Relaxed crystal structures

BaThN2 (P63/mmc), relaxed in r2SCANh:
{"group": "P6_3/mmc", "cell": {"a": 3.748, "c": 12.866}, "sites": [["Ba", "2c", "1/3", "2/3", 0.25], ["Th", "2a", 0, 0, 0], ["N", "4f", "1/3", "2/3", 0.5983]]}

NaTaN2 (R-3m), relaxed in r2SCANh:
{"group": "R-3m", "cell": {"a": 3.117, "c": 16.875}, "sites": [["Ta", "3a", 0, 0, 0], ["Na", "3b", 0, 0, 0.5], ["N", "6c", 0, 0, 0.2692]]}

CsTaN2 (I-42d), relaxed in r2SCANh:
{"group": "I-42d", "cell": {"a": 6.198, "c": 8.816}, "sites": [["Ta", "4a", 0, 0, 0], ["Cs", "4b", 0, 0, 0.5], ["N", "8d", 0.0491, 0.25, 0.125]]}

CsNbN2 (I-42d), relaxed in r2SCANh:
{"group": "I-42d", "cell": {"a": 6.185, "c": 8.798}, "sites": [["Nb", "4a", 0, 0, 0], ["Cs", "4b", 0, 0, 0.5], ["N", "8d", 0.0554, 0.25, 0.125]]}

MgSnN2 (Pna21), relaxed in r2SCANh:
{"group": "Pna2_1", "cell": {"a": 5.899, "b": 6.861, "c": 5.459}, "sites": [["Mg", "4a", 0.0831, 0.6245, 0], ["Sn", "4a", 0.0833, 0.1257, 0.0028], ["N", "4a", 0.0785, 0.1216, 0.3816], ["N", "4a", 0.0856, 0.6281, 0.3851]]}

MgSnN2 (Pmn21), relaxed in r2SCANh:
{"group": "Pmn2_1", "cell": {"a": 3.408, "b": 6.008, "c": 5.447}, "sites": [["Mg", "2a", 0, 0.0734, 0], ["Sn", "2a", 0, 0.3963, 0.4886], ["N", "2a", 0, 0.0837, 0.3798], ["N", "2a", 0, 0.4214, 0.8766]]}
